Relaxed structures from a DFT study of the reaction Si-H + H2O → Si-OH + H2 of one molecule with one Si-H bond in hydrogenated amorphous silicon, with 10% H (modelled as H12Si108)

They can include metastable forms, forms that only their symmetry keeps from distorting, and reference structures, such as a clean host or a free molecule. Many lattices were held, and may come from another functional. Learned potentials proposed many of the starting structures, and made any amorphous part.

A cell of the film after the reaction, with the volatile product taken out (12 H, 1 O and 108 Si atoms), relaxed in r2SCAN+rVV10:
121
Lattice="13.0923 -0.1068 0.4186 -0.1023 13.1515 -0.1951 0.4196 -0.1973 13.6696" pbc="T T T"
H 2.559 1.482 0.093
Si 6.439 7.032 0.139
H 6.15 0.179 0.3
H 3.568 3.219 0.347
Si 12.451 0.774 0.415
Si 2.147 5.912 0.404
Si 9.318 2.613 0.47
Si 12.357 4.654 0.635
Si 8.893 10.087 0.602
O 6.87 0.728 0.65
Si 4.563 8.419 0.678
Si 4.998 10.721 0.691
Si 9.584 12.24 1.149
Si 11.471 2.639 1.437
Si 3.654 4.277 1.398
Si 5.954 4.978 1.383
Si 0.234 6.266 1.753
Si 3.156 11.692 1.752
Si 11.832 12.268 1.794
Si 7.933 3.79 1.93
Si 6.895 10.518 1.877
Si 7.866 7.472 2.024
Si 12.978 10.127 2.005
Si 9.351 5.717 2.086
Si 9.733 8.868 2.381
Si 11.948 8.121 2.661
Si 8.13 12.106 2.936
Si 4.365 7.858 2.958
Si 3.366 0.573 3.193
Si 6.165 6.432 3.209
Si 1.522 10.721 3.174
Si 2.879 2.963 3.34
Si 11.749 2.497 3.772
Si 5.891 9.435 3.756
Si 0.829 5.925 4.027
Si 1.268 12.905 4.019
Si 12.188 0.167 4.109
Si 7.848 2.871 4.118
Si 9.322 10.47 4.106
Si 0.662 3.557 4.277
Si 10.073 5.928 4.401
Si 7.415 0.596 4.535
Si 2.795 7.281 4.604
Si 12.029 7.212 4.844
Si 5.097 0.073 4.853
Si 9.968 3.643 4.913
Si 1.646 9.276 5.04
Si 7.767 9.113 5.203
Si 4.959 10.955 5.312
Si 10.681 11.984 5.303
Si 3.888 3.256 5.45
Si 6.414 6.045 5.497
Si 6.253 3.754 5.584
Si 8.555 7.039 5.92
Si 2.03 12.744 6.203
Si 8.829 -0.013 6.334
Si 4.358 6.779 6.446
Si 2.92 10.608 6.427
Si 3.943 1.147 6.566
Si 12.707 8.687 6.565
Si 6.469 10.1 6.869
Si 12.964 3.281 6.998
Si 10.597 3.464 7.146
Si 3.182 4.816 7.089
Si 11.672 10.806 7.088
Si 0.168 12.495 7.515
Si 7 3.162 7.73
Si 7.953 11.614 7.734
Si 9.016 1.843 7.753
Si 0.934 5.161 7.814
Si 5.489 8.268 8.022
Si 9.261 7.837 8.164
Si 9.707 10.198 8.313
Si 5.213 1.839 8.428
Si 13.056 7.191 8.437
Si 13.089 1.495 8.509
Si 2.493 10.111 8.734
H 4.575 6.139 8.852
H 7.529 12.448 8.889
Si 3.662 3.472 8.963
Si 10.329 4.633 9.19
Si 7.281 7.181 9.284
H 5.352 11.974 9.382
H 5.525 0.872 9.51
Si 1.69 2.369 9.517
Si 6.849 4.854 9.526
Si 10.957 6.839 9.514
Si 1.088 11.812 9.524
Si 1.382 8.206 9.655
Si 4.338 9.203 9.782
Si 9.233 1.513 10.04
Si 4.54 5.334 10.131
Si 0.804 4.437 10.184
Si 11.569 1.484 10.287
Si 5.67 10.955 10.417
H 3.726 0.238 10.516
H 7.142 10.728 10.476
Si 8.622 3.796 10.604
Si 10.036 10.711 10.57
Si 2.272 0.493 10.734
Si 11.68 3.692 10.866
Si 3.361 7.355 10.853
Si 12.313 10.997 11.16
Si 9.288 12.869 11.376
Si 7.371 7.82 11.641
H 6.307 8.865 11.806
Si 11.16 7.482 11.938
Si 13.09 8.899 11.881
Si 11.73 -0.028 12.135
Si 9.378 8.996 12.092
Si 1.533 4.402 12.436
Si 4.84 11.667 12.438
H 2.146 3.041 12.519
Si 9.983 4.027 12.479
H 5.217 -0.024 12.849
Si 1.978 0.465 13.02
Si 3.088 7.758 13.139
Si 2.639 11.47 13.233
Si 1.438 9.449 13.274
Si 8.824 0.34 13.714
Si 10.937 5.763 13.654

A cell of the film with the gas or its products, at a minimum along the reaction's path (14 H, 1 O and 108 Si atoms), relaxed in r2SCAN+rVV10:
123
Lattice="12.8895 0.1706 -0.2173 0.1676 13.565 -0.2378 -0.2162 -0.2357 13.3633" pbc="T T T"
Si 12.563 1.881 -0.192
Si 4.004 8.936 0.177
Si 4.786 13.204 0.238
Si 11.508 10.625 0.257
Si 6.226 6.127 0.431
Si 8.497 5.276 0.636
H 11.062 7.163 0.685
Si 9.575 7.341 0.726
Si 0.881 11.051 0.739
H 11.999 5.105 1.075
H 11.259 13.503 1.07
Si 3.178 3.33 1.269
H 1.859 4.043 1.28
Si 7.207 9.897 1.255
Si 8.559 13.297 1.267
Si 6.556 12.108 1.381
O 11.279 4.599 1.48
H 11.635 3.703 1.589
Si 5.687 8.145 1.565
Si 7.128 1.795 1.784
Si 12.027 0.967 1.88
Si 4.803 4.925 1.854
Si 2.741 9.972 1.888
Si 3.177 13.348 1.959
Si 0.954 12.814 2.23
Si 9.073 9.026 2.347
Si 8.176 3.764 2.394
Si 10.881 10.515 2.58
H 10.991 6.659 3.024
Si 3.382 1.826 3.072
Si 9.684 12.573 3.211
Si 3.886 11.607 3.325
H 12.839 4.715 3.354
Si 3.552 6.137 3.358
Si 2.51 8.176 3.456
Si 6.421 4.713 3.587
Si 6.014 12.544 3.592
Si 5.61 1.395 3.659
Si 10.727 1.04 3.798
Si 4.913 8.123 3.819
Si 9.371 2.865 4.176
Si 10.532 6.754 4.437
Si 8.628 8.133 4.462
Si 12.418 10.345 4.452
Si 0.679 12.247 4.529
Si 6.664 6.844 4.687
Si 7.988 11.996 4.774
Si 0.454 4.62 4.972
Si 2.767 4.693 5.114
Si 2.74 2.286 5.287
Si 5.934 3.16 5.268
Si 1.096 8.381 5.32
Si 10.11 4.686 5.396
Si 2.85 11.988 5.353
Si 12.17 0.674 5.519
Si 12.514 6.812 5.649
Si 7.934 2.162 5.889
Si 8.626 10.025 5.911
Si 0.516 2.525 6.048
H 11.263 4.198 6.218
Si 10.944 10.665 6.257
Si 7.589 0.023 6.707
Si 3.382 0.454 6.738
Si 6.786 6.275 6.944
Si 11.379 12.914 6.939
Si 3.34 10.382 6.981
Si 2.78 8.078 7.099
Si 5.335 4.463 7.226
Si 8.857 5.239 7.236
Si 3.291 5.624 7.195
Si 5.636 13.495 7.508
Si 8.388 3.107 7.935
Si 12.11 7.279 7.939
Si 12.129 9.62 7.975
Si 7.384 10.053 7.969
Si 5.285 11.23 8.111
Si 9.434 13.319 8.114
Si 1.302 10.661 8.257
Si 0.834 2.865 8.362
Si 0.364 12.748 8.604
Si 1.936 0.815 8.703
Si 6.684 7.899 8.656
Si 10.183 6.226 8.842
Si 6.331 3.31 9.02
Si 2.147 4.689 9.117
Si 9.784 1.861 9.27
Si 8.962 11.294 9.333
Si 2.594 7.959 9.502
Si 5.531 1.177 9.742
Si 11.887 2.934 9.656
Si 0.815 6.494 9.772
Si 11.117 10.416 9.945
Si 8.285 6.901 10.014
Si 4.875 7.592 10.154
Si 2.213 10.083 10.288
Si 4.354 10.984 10.274
Si 12.331 12.423 10.478
Si 7.228 4.832 10.568
Si 3.304 0.969 10.663
H 12.572 2.122 10.717
Si 10.918 4.899 10.671
Si 3.361 4.543 11.265
Si 9.007 1.746 11.443
Si 8.088 11.829 11.427
Si 6.983 0.49 11.498
Si 5.338 5.749 11.52
Si 12.305 6.719 11.465
Si 3.421 12.566 11.629
Si 11.052 8.843 11.749
Si 5.108 9.341 11.667
Si 8.984 4.064 11.932
Si 10.821 0.333 11.997
Si 8.852 8.073 11.973
Si 1.321 11.507 11.952
H 2.391 5.302 12.125
Si 7.292 9.782 12.317
Si 3.644 2.517 12.424
H 12.2 3.104 12.948
Si 9.852 12.279 12.949
H 0.146 6.243 12.953
H 0.883 1.108 13.115
H 2.848 7.627 13.075
Si 5.598 1.36 13.215

A cell of the film with the gas or its products, at a minimum along the reaction's path (14 H, 1 O and 108 Si atoms), relaxed in r2SCAN+rVV10:
123
Lattice="12.8895 0.1706 -0.2173 0.1676 13.565 -0.2378 -0.2162 -0.2357 13.3633" pbc="T T T"
H 11.971 3.438 -0.191
Si 12.368 2.006 -0.094
Si 3.986 8.886 0.164
Si 11.487 10.581 0.239
Si 4.765 13.151 0.223
Si 6.192 6.077 0.411
Si 8.456 5.213 0.597
H 11.024 7.036 0.631
Si 9.546 7.273 0.689
Si 0.86 11.007 0.731
H 11.26 13.39 1.083
Si 7.196 9.844 1.232
Si 3.154 3.285 1.252
H 1.848 4.014 1.258
Si 8.537 13.24 1.258
Si 6.535 12.053 1.367
Si 5.675 8.097 1.548
Si 7.106 1.737 1.762
Si 4.787 4.87 1.838
H 12.721 7.165 1.787
Si 11.97 0.911 1.892
Si 2.725 9.929 1.873
Si 3.153 13.304 1.938
H 0.566 6.871 2.112
Si 0.927 12.782 2.207
Si 9.062 8.962 2.32
Si 8.168 3.698 2.368
H 12.671 5.1 2.537
Si 10.861 10.459 2.561
H 10.885 6.554 2.971
Si 3.358 1.779 3.054
O 12.662 4.381 3.184
Si 9.652 12.507 3.207
Si 3.544 6.093 3.343
Si 3.86 11.567 3.309
Si 2.531 8.148 3.465
Si 5.586 1.346 3.636
Si 6.417 4.661 3.56
Si 5.989 12.493 3.576
Si 10.691 0.965 3.803
Si 4.919 8.065 3.806
Si 9.342 2.794 4.162
Si 10.494 6.683 4.407
Si 8.612 8.084 4.439
Si 12.397 10.29 4.432
Si 0.654 12.195 4.505
Si 6.662 6.786 4.669
Si 7.956 11.935 4.762
Si 0.413 4.506 4.91
Si 2.734 4.637 5.074
Si 5.91 3.113 5.243
Si 2.718 2.231 5.272
Si 1.07 8.323 5.301
Si 2.822 11.94 5.337
Si 10.067 4.623 5.372
Si 12.145 0.606 5.513
Si 12.498 6.733 5.592
Si 7.899 2.106 5.872
Si 8.606 9.97 5.897
Si 0.491 2.45 6.047
H 11.252 4.151 6.158
Si 10.924 10.613 6.24
Si 7.727 13.532 6.454
Si 3.357 0.402 6.724
Si 6.758 6.218 6.925
Si 11.358 12.856 6.935
Si 3.311 10.334 6.966
Si 2.748 8.032 7.082
Si 5.298 4.41 7.192
Si 8.827 5.176 7.217
Si 3.245 5.574 7.158
Si 5.608 13.441 7.493
Si 8.356 3.047 7.92
Si 12.08 7.229 7.886
Si 12.106 9.573 7.96
Si 7.359 10.001 7.952
Si 5.258 11.177 8.096
Si 9.407 13.266 8.096
Si 1.276 10.617 8.248
Si 0.806 2.812 8.356
Si 6.651 7.849 8.632
Si 0.337 12.703 8.605
Si 1.911 0.764 8.691
Si 10.156 6.181 8.804
Si 6.294 3.258 8.995
Si 2.119 4.642 9.094
Si 9.759 1.807 9.253
Si 8.939 11.244 9.317
Si 2.561 7.91 9.485
Si 11.857 2.891 9.649
Si 5.498 1.127 9.723
Si 0.778 6.445 9.729
Si 11.099 10.385 9.935
Si 8.259 6.854 9.98
Si 4.844 7.542 10.133
Si 2.186 10.034 10.278
Si 4.328 10.932 10.259
Si 7.196 4.788 10.533
Si 12.31 12.404 10.49
Si 3.276 0.918 10.65
Si 10.883 4.862 10.635
H 12.53 2.113 10.741
Si 3.333 4.492 11.244
Si 8.967 1.69 11.417
Si 12.277 6.671 11.426
Si 8.071 11.781 11.412
Si 6.95 0.435 11.473
Si 5.311 5.698 11.495
Si 5.087 9.289 11.649
Si 3.399 12.516 11.616
Si 11.034 8.799 11.728
Si 8.95 4.01 11.888
Si 8.834 8.022 11.94
Si 1.3 11.461 11.945
Si 10.801 0.327 12.016
H 2.365 5.255 12.102
Si 7.274 9.729 12.294
Si 3.618 2.467 12.408
H 0.135 6.183 12.894
Si 9.833 12.246 12.938
H 2.829 7.575 13.068
Si 5.575 1.307 13.195
H 0.717 1.476 13.163

A cell of the film after the reaction, with the volatile product taken out (12 H, 1 O and 108 Si atoms), relaxed in r2SCAN+rVV10:
121
Lattice="12.8895 0.1706 -0.2173 0.1676 13.565 -0.2378 -0.2162 -0.2357 13.3633" pbc="T T T"
H 11.975 3.437 -0.193
Si 12.37 2.003 -0.096
Si 3.983 8.885 0.157
Si 11.485 10.582 0.239
Si 4.765 13.147 0.221
Si 6.196 6.078 0.411
Si 8.464 5.217 0.601
H 11.049 7.045 0.667
Si 9.566 7.273 0.699
Si 0.858 11.007 0.727
H 11.26 13.39 1.082
Si 3.156 3.277 1.248
Si 7.193 9.839 1.235
H 1.85 4.005 1.254
Si 8.536 13.24 1.256
Si 6.535 12.05 1.365
Si 5.666 8.095 1.547
Si 7.105 1.736 1.761
Si 4.788 4.863 1.833
Si 11.971 0.909 1.891
Si 2.718 9.923 1.869
Si 3.154 13.296 1.939
Si 0.927 12.78 2.206
Si 9.06 8.962 2.322
Si 8.165 3.699 2.368
H 12.693 5.155 2.541
Si 10.857 10.461 2.561
H 10.917 6.58 2.984
Si 3.358 1.774 3.052
O 12.659 4.436 3.186
Si 9.65 12.508 3.205
Si 3.529 6.08 3.329
Si 3.86 11.556 3.308
Si 2.489 8.126 3.437
Si 5.586 1.343 3.636
Si 6.412 4.661 3.562
Si 5.988 12.489 3.575
Si 10.69 0.966 3.801
Si 4.889 8.062 3.799
Si 9.341 2.795 4.16
Si 10.495 6.689 4.414
Si 8.605 8.083 4.439
Si 12.393 10.291 4.431
Si 0.653 12.194 4.504
Si 6.645 6.79 4.668
Si 7.955 11.934 4.761
Si 0.413 4.521 4.918
Si 2.733 4.635 5.074
Si 5.909 3.111 5.243
Si 2.713 2.23 5.267
Si 1.064 8.322 5.296
Si 2.82 11.937 5.334
Si 10.067 4.625 5.37
Si 12.142 0.606 5.512
Si 12.493 6.739 5.611
Si 7.899 2.106 5.871
Si 8.605 9.969 5.897
Si 0.486 2.453 6.038
H 11.248 4.15 6.158
Si 10.923 10.611 6.24
Si 7.727 13.531 6.453
Si 3.355 0.401 6.719
Si 6.756 6.22 6.925
Si 11.356 12.855 6.934
Si 3.311 10.332 6.963
Si 2.748 8.03 7.078
Si 5.3 4.409 7.194
Si 8.829 5.18 7.216
Si 3.248 5.574 7.156
Si 5.607 13.44 7.489
Si 8.357 3.05 7.918
Si 12.082 7.233 7.902
Si 12.107 9.575 7.962
Si 7.36 10 7.953
Si 5.258 11.175 8.093
Si 9.406 13.266 8.097
Si 1.278 10.617 8.247
Si 0.805 2.814 8.35
Si 6.654 7.848 8.635
Si 0.337 12.703 8.602
Si 1.91 0.764 8.685
Si 10.157 6.18 8.81
Si 6.296 3.257 8.996
Si 2.12 4.641 9.093
Si 9.759 1.808 9.252
Si 8.938 11.244 9.318
Si 2.565 7.91 9.483
Si 11.859 2.891 9.649
Si 5.499 1.124 9.72
Si 0.784 6.445 9.739
Si 11.099 10.387 9.935
Si 8.261 6.852 9.987
Si 4.846 7.541 10.134
Si 2.188 10.034 10.277
Si 4.33 10.931 10.258
Si 7.198 4.785 10.536
Si 12.31 12.405 10.487
Si 3.276 0.916 10.645
Si 10.886 4.861 10.641
H 12.534 2.109 10.737
Si 3.335 4.489 11.243
Si 8.967 1.689 11.416
Si 12.282 6.672 11.439
Si 8.072 11.778 11.413
Si 6.951 0.431 11.472
Si 5.312 5.696 11.496
Si 5.091 9.288 11.648
Si 3.4 12.515 11.613
Si 11.037 8.801 11.728
Si 8.953 4.008 11.892
Si 8.842 8.017 11.947
Si 1.3 11.461 11.942
Si 10.801 0.326 12.015
H 2.366 5.25 12.101
Si 7.277 9.723 12.297
Si 3.62 2.462 12.404
H 0.132 6.194 12.918
Si 9.833 12.245 12.937
H 2.829 7.576 13.055
Si 5.575 1.303 13.193
H 0.719 1.471 13.162

A cell of the film with the gas or its products, at a minimum along the reaction's path (14 H, 1 O and 108 Si atoms), relaxed in r2SCAN+rVV10:
123
Lattice="13.0923 -0.1068 0.4186 -0.1023 13.1515 -0.1951 0.4196 -0.1973 13.6696" pbc="T T T"
Si 6.389 7.04 0.109
H 3.519 3.257 0.284
Si 2.086 5.95 0.336
H 6.924 0.425 0.435
Si 9.198 2.597 0.418
Si 12.296 4.654 0.584
Si 4.519 8.437 0.65
Si 8.829 10.104 0.56
Si 4.93 10.732 0.755
Si 9.508 12.257 1.122
Si 3.584 4.312 1.34
Si 11.372 2.646 1.37
Si 5.886 5 1.355
Si 0.174 6.282 1.692
Si 11.766 12.296 1.72
Si 3.072 11.712 1.755
Si 7.866 3.813 1.891
Si 12.908 10.153 1.941
Si 6.856 10.532 1.865
Si 9.305 5.725 2.035
Si 7.82 7.478 1.987
Si 9.677 8.887 2.335
Si 11.891 8.139 2.603
Si 4.315 7.873 2.92
Si 8.08 12.125 2.921
Si 1.418 10.751 3.138
Si 3.307 0.608 3.16
Si 6.115 6.453 3.179
Si 2.815 3.001 3.279
Si 11.678 2.522 3.705
Si 5.854 9.441 3.72
Si 12.12 0.197 4.037
Si 0.774 5.949 3.967
Si 1.189 12.947 3.961
Si 7.789 2.901 4.079
Si 9.287 10.488 4.069
Si 0.599 3.584 4.206
Si 10.022 5.944 4.35
Si 7.351 0.627 4.498
Si 2.737 7.307 4.554
Si 5.035 0.101 4.828
Si 11.974 7.235 4.789
Si 9.913 3.665 4.867
Si 1.574 9.291 4.976
Si 7.741 9.116 5.149
Si 4.904 10.963 5.25
Si 10.641 12.011 5.252
Si 3.82 3.307 5.387
Si 6.187 3.801 5.526
Si 6.358 6.088 5.467
Si 8.514 7.047 5.883
Si 1.981 12.775 6.123
Si 8.788 0.018 6.279
Si 2.849 10.62 6.349
Si 4.303 6.838 6.416
Si 3.885 1.211 6.523
Si 12.65 8.706 6.517
Si 6.439 10.103 6.791
Si 12.92 3.312 6.928
Si 3.117 4.874 7.029
Si 11.636 10.835 7.036
Si 10.556 3.489 7.096
Si 8.965 1.875 7.697
Si 6.974 3.236 7.662
Si 7.93 11.621 7.662
Si 0.873 5.194 7.754
Si 13.225 12.421 7.874
Si 5.459 8.319 8
O 4.293 12.217 8.006
Si 9.229 7.856 8.12
H 5.254 12.088 8.064
Si 9.678 10.21 8.261
Si 13.068 1.533 8.435
Si 5.164 1.975 8.362
Si 13.011 7.223 8.396
Si 2.454 10.113 8.664
H 4.549 6.202 8.804
H 7.494 12.449 8.82
Si 3.606 3.572 8.922
H 4.041 12.595 8.869
Si 10.287 4.66 9.142
Si 7.25 7.217 9.245
H 5.497 1.065 9.492
Si 1.66 2.404 9.46
Si 6.811 4.898 9.472
Si 10.919 6.864 9.478
Si 1.058 11.823 9.455
Si 1.351 8.229 9.613
Si 4.344 9.342 9.742
H 5.782 12.205 9.827
Si 9.2 1.535 9.976
Si 0.747 4.461 10.129
Si 4.51 5.413 10.094
Si 11.541 1.514 10.199
H 3.681 0.286 10.534
Si 8.576 3.821 10.544
Si 10.011 10.718 10.517
Si 5.785 10.954 10.616
Si 2.205 0.523 10.697
H 7.228 10.597 10.707
Si 11.625 3.709 10.822
Si 3.361 7.459 10.8
Si 12.294 11.002 11.095
Si 9.3 12.884 11.298
Si 7.335 7.81 11.612
H 6.236 8.816 11.793
Si 13.06 8.91 11.838
Si 11.119 7.499 11.903
Si 11.726 -0.006 12.03
Si 9.333 9.011 12.052
Si 9.916 4.021 12.434
Si 1.475 4.427 12.379
H 2.113 3.078 12.456
Si 4.855 11.731 12.553
H 5.264 0.029 12.95
Si 1.926 0.493 12.988
Si 3.052 7.799 13.092
Si 1.404 9.488 13.229
Si 2.61 11.51 13.211
Si 8.761 0.29 13.625
Si 10.882 5.761 13.6
H 2.919 1.336 13.714
Si 12.807 0.603 14.013

A cell of the film with the gas or its products, at a minimum along the reaction's path (14 H, 1 O and 108 Si atoms), relaxed in r2SCAN+rVV10:
123
Lattice="13.0923 -0.1068 0.4186 -0.1023 13.1515 -0.1951 0.4196 -0.1973 13.6696" pbc="T T T"
H 3.479 3.191 0.262
Si 2.054 5.882 0.309
H 6.903 0.365 0.385
Si 9.171 2.54 0.367
Si 12.266 4.592 0.534
Si 8.817 10.053 0.508
Si 4.498 8.405 0.567
Si 4.936 10.708 0.575
Si 9.499 12.203 1.073
Si 11.344 2.585 1.324
Si 3.565 4.255 1.307
Si 5.865 4.962 1.279
Si 0.136 6.219 1.647
Si 3.09 11.665 1.647
Si 11.76 12.238 1.68
Si 7.839 3.764 1.832
Si 6.82 10.495 1.779
Si 7.801 7.431 1.916
Si 12.911 10.096 1.89
Si 9.28 5.674 1.976
Si 9.656 8.837 2.288
Si 11.874 8.09 2.546
Si 4.293 7.847 2.847
Si 8.057 12.067 2.861
Si 3.303 0.541 3.098
Si 6.087 6.417 3.102
Si 1.452 10.693 3.066
Si 2.805 2.93 3.245
Si 11.667 2.458 3.657
Si 5.824 9.413 3.658
Si 0.756 5.894 3.918
Si 1.204 12.873 3.924
Si 12.123 0.133 4.001
Si 7.773 2.843 4.02
Si 9.251 10.43 4.025
Si 0.586 3.525 4.159
Si 10.003 5.893 4.291
Si 7.347 0.569 4.449
Si 2.726 7.254 4.489
Si 11.959 7.185 4.73
Si 5.032 0.042 4.763
Si 9.899 3.611 4.809
Si 1.583 9.247 4.933
Si 7.69 9.076 5.118
Si 4.901 10.924 5.221
Si 10.622 11.95 5.203
Si 3.811 3.225 5.358
Si 6.337 6.026 5.386
Si 6.175 3.738 5.472
Si 8.486 6.999 5.812
Si 1.971 12.695 6.109
Si 8.768 -0.05 6.24
Si 4.287 6.764 6.342
Si 2.865 10.561 6.332
Si 3.875 1.111 6.476
Si 12.643 8.655 6.454
Si 6.401 10.072 6.787
Si 12.898 3.244 6.878
Si 10.534 3.431 7.04
Si 3.094 4.807 6.974
Si 11.622 10.773 6.984
Si 8.949 1.813 7.647
Si 6.96 3.178 7.609
Si 7.904 11.57 7.644
Si 0.847 5.131 7.701
Si 13.209 12.347 7.848
Si 5.415 8.241 7.941
Si 9.195 7.798 8.054
Si 9.659 10.152 8.199
Si 5.143 1.914 8.295
Si 12.973 7.156 8.326
Si 13.037 1.462 8.385
Si 2.444 10.051 8.638
H 4.515 6.108 8.767
H 7.538 12.409 8.816
Si 3.561 3.482 8.852
O 5.056 11.806 9.007
H 5.251 12.758 9.005
Si 10.265 4.6 9.083
Si 7.216 7.158 9.182
Si 1.613 2.343 9.416
Si 6.789 4.835 9.429
Si 10.885 6.805 9.412
Si 1.066 11.769 9.428
H 5.497 1.081 9.486
Si 1.301 8.161 9.542
Si 4.241 9.099 9.725
Si 9.173 1.479 9.93
Si 4.475 5.294 10.04
Si 0.72 4.409 10.083
Si 11.514 1.451 10.153
H 7.017 10.691 10.3
Si 5.536 10.892 10.304
H 3.673 0.298 10.486
Si 8.559 3.763 10.491
Si 9.999 10.665 10.453
Si 2.204 0.484 10.65
Si 11.598 3.649 10.768
Si 3.251 7.268 10.764
Si 12.28 10.952 11.042
Si 9.277 12.824 11.248
Si 7.309 7.807 11.534
H 6.252 8.863 11.693
H 6.069 2.269 11.835
Si 11.095 7.44 11.839
Si 13.032 8.856 11.783
Si 11.701 -0.066 11.987
Si 9.323 8.969 11.993
Si 1.449 4.365 12.338
Si 4.816 11.704 12.347
H 2.089 3.016 12.406
Si 9.892 3.961 12.382
H 6.022 2.657 12.473
H 5.232 -0.008 12.794
Si 1.898 0.45 12.932
Si 3.016 7.722 13.045
Si 2.596 11.464 13.121
Si 1.389 9.436 13.164
Si 10.857 5.705 13.541
Si 8.741 0.231 13.576
H 2.891 1.276 13.677
Si 6.789 6.816 13.7
Si 12.783 0.545 13.968

A cell of the film after the reaction, with the volatile product taken out (12 H, 1 O and 108 Si atoms), relaxed in r2SCAN+rVV10:
121
Lattice="13.0923 -0.1068 0.4186 -0.1023 13.1515 -0.1951 0.4196 -0.1973 13.6696" pbc="T T T"
H 3.504 3.191 0.245
Si 2.068 5.879 0.303
H 6.919 0.365 0.387
Si 9.187 2.539 0.366
Si 12.279 4.591 0.531
Si 8.829 10.053 0.505
Si 4.512 8.407 0.559
Si 4.95 10.712 0.566
Si 9.513 12.202 1.072
Si 11.358 2.584 1.322
Si 3.582 4.25 1.296
Si 5.879 4.96 1.273
Si 0.151 6.217 1.643
Si 3.103 11.665 1.642
Si 11.774 12.237 1.677
Si 7.853 3.764 1.83
Si 6.832 10.496 1.774
Si 7.814 7.431 1.912
Si 12.925 10.095 1.885
Si 9.293 5.673 1.974
Si 9.669 8.836 2.284
Si 11.888 8.089 2.542
Si 4.306 7.847 2.84
Si 8.07 12.066 2.858
Si 3.315 0.54 3.094
Si 6.098 6.416 3.095
Si 1.466 10.692 3.061
Si 2.819 2.928 3.236
Si 11.68 2.456 3.655
Si 5.836 9.413 3.652
Si 0.769 5.892 3.914
Si 1.217 12.872 3.921
Si 12.136 0.131 3.998
Si 7.785 2.842 4.018
Si 9.263 10.429 4.022
Si 0.598 3.524 4.155
Si 10.016 5.891 4.288
Si 7.359 0.567 4.446
Si 2.739 7.254 4.483
Si 11.971 7.183 4.726
Si 5.044 0.04 4.759
Si 9.911 3.609 4.807
Si 1.594 9.246 4.929
Si 7.701 9.074 5.113
Si 4.913 10.922 5.218
Si 10.634 11.948 5.2
Si 3.822 3.222 5.352
Si 6.348 6.024 5.38
Si 6.186 3.736 5.47
Si 8.498 6.997 5.808
Si 1.982 12.694 6.106
Si 8.78 -0.052 6.237
Si 4.298 6.763 6.337
Si 2.876 10.559 6.329
Si 3.887 1.109 6.471
Si 12.654 8.652 6.45
Si 6.413 10.07 6.783
Si 12.908 3.242 6.875
Si 10.544 3.429 7.039
Si 3.103 4.806 6.965
Si 11.632 10.77 6.981
Si 8.96 1.811 7.644
Si 6.97 3.174 7.607
Si 7.914 11.569 7.64
Si 0.858 5.129 7.697
Si 13.22 12.345 7.843
Si 5.426 8.239 7.938
Si 9.205 7.795 8.052
Si 9.669 10.15 8.197
Si 5.154 1.909 8.292
Si 12.982 7.152 8.322
Si 13.047 1.46 8.381
Si 2.452 10.048 8.633
Si 3.571 3.479 8.842
H 4.526 6.106 8.76
H 7.544 12.407 8.811
O 5.057 11.802 8.992
H 5.249 12.754 8.987
Si 10.272 4.596 9.086
Si 7.225 7.154 9.181
Si 1.625 2.34 9.409
Si 6.797 4.83 9.43
Si 10.893 6.801 9.41
Si 1.076 11.767 9.424
H 5.504 1.08 9.486
Si 1.31 8.158 9.537
Si 4.25 9.097 9.721
Si 9.187 1.475 9.927
Si 4.481 5.292 10.032
Si 11.526 1.449 10.15
Si 0.733 4.405 10.077
H 7.021 10.695 10.291
Si 5.54 10.895 10.296
H 3.681 0.292 10.48
Si 8.565 3.755 10.495
Si 10.01 10.663 10.45
Si 2.214 0.482 10.644
Si 11.613 3.647 10.764
Si 3.259 7.265 10.759
Si 12.291 10.95 11.039
Si 9.287 12.821 11.245
Si 7.321 7.808 11.53
H 6.265 8.865 11.687
Si 11.107 7.439 11.837
Si 13.044 8.855 11.779
Si 11.71 -0.069 11.984
Si 9.336 8.967 11.99
Si 1.46 4.363 12.333
Si 4.827 11.714 12.339
H 2.097 3.012 12.402
Si 9.909 3.958 12.38
H 5.248 0.004 12.776
Si 1.906 0.451 12.927
Si 3.029 7.719 13.039
Si 2.609 11.467 13.117
Si 1.404 9.436 13.159
Si 10.87 5.704 13.539
Si 8.756 0.231 13.575
H 2.896 1.278 13.675
Si 6.803 6.817 13.696
Si 12.793 0.543 13.964
